Relaxed crystal structures

SrCa3Hf4O12 (R3c), relaxed in r2SCAN:
{"group": "R3c", "cell": {"a": 11.36, "c": 14.165}, "sites": [["Sr", "6a", 0, 0, 0.264], ["Ca", "18b", 0.5001, -0.001, 0.282], ["Hf", "6a", 0, 0, 0.0078], ["Hf", "18b", 0.4985, -0.0015, 0.0101], ["O", "18b", 0.7828, 0.9909, 0.2472], ["O", "18b", 0.2918, 0.9948, 0.2488], ["O", "18b", 0.7947, 0.4948, 0.25], ["O", "18b", 0.2933, 0.4979, 0.2525]]}

Ba3SrHf4O12 (I4/mmm), relaxed in r2SCAN:
{"group": "I4/mmm", "cell": {"a": 8.32, "c": 8.325}, "sites": [["Ba", "2a", 0, 0, 0], ["Ba", "4c", 0, 0.5, 0], ["Sr", "2b", 0, 0, 0.5], ["Hf", "8f", 0.25, 0.25, 0.25], ["O", "8h", 0.2625, 0.2625, 0], ["O", "16n", 0, 0.2492, 0.2408]]}

Ba3SrTh4O12 (R3c), relaxed in r2SCAN:
{"group": "R3c", "cell": {"a": 12.723, "c": 15.54}, "sites": [["Sr", "6a", 0, 0, 0.2878], ["Ba", "18b", 0.5024, 0.0051, 0.263], ["Th", "6a", 0, 0, 0.0123], ["Th", "18b", 0.5019, 0.0006, 0.0073], ["O", "18b", 0.802, 1.0021, 0.257], ["O", "18b", 0.291, 0.9936, 0.2522], ["O", "18b", 0.7848, 0.4907, 0.25], ["O", "18b", 0.2888, 0.4869, 0.2452]]}

SrCa3Hf4O12 (R3), relaxed in r2SCAN:
{"group": "R3", "cell": {"a": 5.674, "c": 28.377}, "sites": [["Sr", "3a", 0, 0, 0.1346], ["Ca", "3a", 0, 0, 0.3921], ["Ca", "3a", 0, 0, 0.6408], ["Ca", "3a", 0, 0, 0.8909], ["Hf", "3a", 0, 0, 0.0042], ["Hf", "3a", 0, 0, 0.2551], ["Hf", "3a", 0, 0, 0.5068], ["Hf", "3a", 0, 0, 0.7548], ["O", "9b", 0.5606, 0.9876, 0.125], ["O", "9b", 0.0083, 0.4128, 0.3751], ["O", "9b", 0.5887, 0.9876, 0.6247], ["O", "9b", 0.0106, 0.4116, 0.8759]]}

SrMg3Hf4O12 (R3), relaxed in r2SCAN:
{"group": "R3", "cell": {"a": 5.4, "c": 28.672}, "sites": [["Sr", "3a", 0, 0, 0.1382], ["Mg", "3a", 0, 0, 0.4036], ["Mg", "3a", 0, 0, 0.6489], ["Mg", "3a", 0, 0, 0.9013], ["Hf", "3a", 0, 0, 0.0049], ["Hf", "3a", 0, 0, 0.257], ["Hf", "3a", 0, 0, 0.511], ["Hf", "3a", 0, 0, 0.7538], ["O", "9b", 0.553, 0.979, 0.1239], ["O", "9b", 0.0138, 0.3671, 0.3731], ["O", "9b", 0.6307, 0.9753, 0.6232], ["O", "9b", 0.0197, 0.3675, 0.8762]]}

SrCa3Zr4O12 (R3), relaxed in r2SCAN:
{"group": "R3", "cell": {"a": 5.7, "c": 28.66}, "sites": [["Sr", "3a", 0, 0, 0.1362], ["Ca", "3a", 0, 0, 0.3936], ["Ca", "3a", 0, 0, 0.6426], ["Ca", "3a", 0, 0, 0.8926], ["Zr", "3a", 0, 0, 0.0049], ["Zr", "3a", 0, 0, 0.2557], ["Zr", "3a", 0, 0, 0.5076], ["Zr", "3a", 0, 0, 0.7554], ["O", "9b", 0.5632, 0.986, 0.1246], ["O", "9b", 0.0097, 0.4093, 0.3747], ["O", "9b", 0.592, 0.986, 0.6242], ["O", "9b", 0.0124, 0.4082, 0.8754]]}

SrCa3Hf4O12 (Pmc21), relaxed in r2SCAN:
{"group": "Pmc2_1", "cell": {"a": 16.044, "b": 5.608, "c": 5.752}, "sites": [["Sr", "2a", 0, 0.76, -0.0002], ["Ca", "2b", 0.5, 0.7641, 0.9886], ["Ca", "4c", 0.2514, 0.2599, 0.5851], ["Hf", "4c", 0.129, 0.2479, 0.038], ["Hf", "4c", 0.3764, 0.2513, 0.0374], ["O", "2a", 0, 0.3215, 0.054], ["O", "2b", 0.5, 0.3563, 0.0763], ["O", "4c", 0.2528, 0.1487, 0.9998], ["O", "4c", 0.1072, 0.9538, 0.2427], ["O", "4c", 0.1527, 0.4532, 0.3324], ["O", "4c", 0.4034, 0.9515, 0.2409], ["O", "4c", 0.3486, 0.4498, 0.3356]]}
